Relaxed structures: Fd-3m TiW(110) [bcc (110)] on Fm-3m TiC(100)

2 cells of TiW(110) on 6 of TiC(100), with [001] along [011]; the film is strained by +2.3% and −3.5% in the plane and +1.1% along its normal. The learned potential PET-MAD placed the film on the substrate, for up to three pairs of terminations. DFT then relaxed up to 6 Å on each side of the interface, with the rest of the substrate held and the rest of the film rigid, and the same atoms of each slab alone.

The interface (36 C, 60 Ti and 24 W atoms), relaxed in r2SCAN+rVV10:
120
Lattice="6.1178 0 0 0 9.1767 0 0 0 38.4" pbc="T T F"
C 3.058 0 7.025
C 6.117 0 7.025
C 3.058 3.059 7.025
C 6.117 3.059 7.025
C 3.058 6.118 7.025
C 6.117 6.118 7.025
Ti 1.528 1.53 7.126
Ti 4.587 1.53 7.126
Ti 1.528 4.589 7.126
Ti 4.587 4.589 7.126
Ti 1.528 7.648 7.126
Ti 4.587 7.648 7.126
Ti 3.058 0.002 9.215
Ti 6.117 0.002 9.215
C 1.528 1.529 9.198
C 4.587 1.529 9.198
Ti 3.058 3.061 9.215
Ti 6.117 3.061 9.215
C 1.528 4.588 9.198
C 4.587 4.588 9.198
Ti 3.058 6.12 9.215
Ti 6.117 6.12 9.215
C 1.528 7.647 9.198
C 4.587 7.647 9.198
C 0 -0.001 11.351
C 3.059 -0.001 11.351
Ti 1.528 1.532 11.359
Ti 4.587 1.532 11.359
C 0 3.058 11.351
C 3.059 3.058 11.351
Ti 1.528 4.591 11.359
Ti 4.587 4.591 11.359
C 0 6.117 11.351
C 3.059 6.117 11.351
Ti 1.528 7.65 11.359
Ti 4.587 7.65 11.359
Ti 3.062 0.001 13.486
Ti 6.115 0.001 13.486
C 1.529 1.521 13.544
C 4.588 1.521 13.546
Ti 3.06 3.067 13.497
Ti 6.114 3.067 13.496
C 1.528 4.59 13.511
C 4.588 4.589 13.513
Ti 3.06 6.112 13.497
Ti 6.114 6.111 13.496
C 1.529 7.658 13.544
C 4.588 7.658 13.546
Ti 1.532 1.519 15.599
Ti 4.586 1.518 15.618
Ti 1.53 4.589 15.621
Ti 4.585 4.589 15.635
Ti 1.532 7.659 15.599
Ti 4.586 7.661 15.618
C 3.058 3.034 15.674
C 6.116 3.037 15.685
C 3.058 6.144 15.674
C 6.116 6.141 15.685
C 0.004 0.001 15.787
C 3.057 0.001 15.778
Ti 0.002 3.123 17.714
Ti 3.055 3.127 17.722
Ti 0.003 6.055 17.714
Ti 3.056 6.051 17.722
C 1.523 4.589 17.807
C 4.592 4.589 17.828
Ti 0.001 0.001 17.914
Ti 3.057 0.001 17.892
C 4.588 1.529 18.462
C 1.542 1.553 18.539
C 1.542 7.626 18.539
C 4.588 7.649 18.462
Ti 1.543 4.589 19.916
W 4.572 4.59 19.953
Ti 0.009 2.163 20.084
W 3.078 2.179 20.133
Ti 0.009 7.016 20.084
W 3.078 6.999 20.132
Ti 1.547 0.001 20.188
W 4.592 0.001 20.209
W 0.022 4.589 22.348
Ti 3.054 4.589 22.302
W -0.001 0.001 22.432
W 1.525 2.304 22.394
Ti 4.604 2.334 22.385
Ti 4.604 6.845 22.385
W 1.525 6.874 22.394
Ti 3.076 0.001 22.453
Ti 1.534 0.001 24.638
Ti 0.01 2.298 24.618
W 3.058 2.307 24.633
Ti 1.531 4.59 24.592
W 4.598 4.59 24.617
Ti 0.01 6.881 24.618
W 3.058 6.872 24.633
W 4.596 0.001 24.663
W 0.005 0.002 26.884
Ti 3.063 0.001 26.884
W 1.533 2.295 26.884
Ti 4.593 2.295 26.884
W 0.005 4.59 26.884
Ti 3.063 4.59 26.884
W 1.533 6.884 26.884
Ti 4.593 6.884 26.884
Ti 1.538 0.001 29.122
Ti 0.001 2.295 29.123
Ti 1.538 4.59 29.122
Ti 0.001 6.883 29.123
W 4.583 0 29.163
W 3.073 2.295 29.162
W 4.583 4.589 29.163
W 3.073 6.883 29.162
W 1.529 2.289 31.244
W 0.006 4.585 31.247
W 1.529 6.877 31.244
W 0.006 9.173 31.247
Ti 4.604 2.293 31.432
Ti 3.052 4.586 31.428
Ti 4.604 6.881 31.432
Ti 3.052 9.175 31.428

The strained slab of Fd-3m TiW(110) [bcc (110)] alone (24 Ti and 24 W atoms), relaxed in r2SCAN+rVV10:
48
Lattice="6.1178 0 0 0 9.1767 0 0 0 25.6" pbc="T T F"
Ti 1.57 0.003 7.097
Ti 6.09 2.297 7.098
Ti 1.57 4.592 7.097
Ti 6.09 6.886 7.098
W 4.564 0.003 7.332
W 3.096 2.297 7.332
W 4.564 4.592 7.332
W 3.096 6.886 7.332
W 0.016 0.004 9.404
Ti 3.065 0.003 9.435
W 1.527 2.298 9.404
Ti 4.596 2.298 9.435
W 0.016 4.592 9.404
Ti 3.065 4.592 9.435
W 1.527 6.886 9.404
Ti 4.596 6.886 9.435
Ti 1.524 0.004 11.653
W 4.605 0.004 11.688
Ti 0.018 2.298 11.653
W 3.055 2.298 11.688
Ti 1.524 4.592 11.653
W 4.605 4.592 11.688
Ti 0.018 6.886 11.653
W 3.055 6.886 11.688
W 0.007 0.004 13.929
Ti 3.065 0.004 13.929
W 1.535 2.298 13.929
Ti 4.596 2.298 13.929
W 0.007 4.593 13.929
Ti 3.065 4.592 13.929
W 1.535 6.886 13.929
Ti 4.596 6.886 13.929
Ti 1.541 0.004 16.167
W 4.586 0.003 16.207
Ti 0.003 2.297 16.168
W 3.075 2.298 16.207
Ti 1.541 4.593 16.167
W 4.586 4.591 16.207
Ti 0.003 6.886 16.168
W 3.075 6.886 16.207
W 0.009 -0.001 18.291
W 1.531 2.292 18.289
W 0.009 4.587 18.291
W 1.531 6.88 18.289
Ti 3.054 0.001 18.473
Ti 4.606 2.295 18.477
Ti 3.054 4.589 18.473
Ti 4.606 6.884 18.477
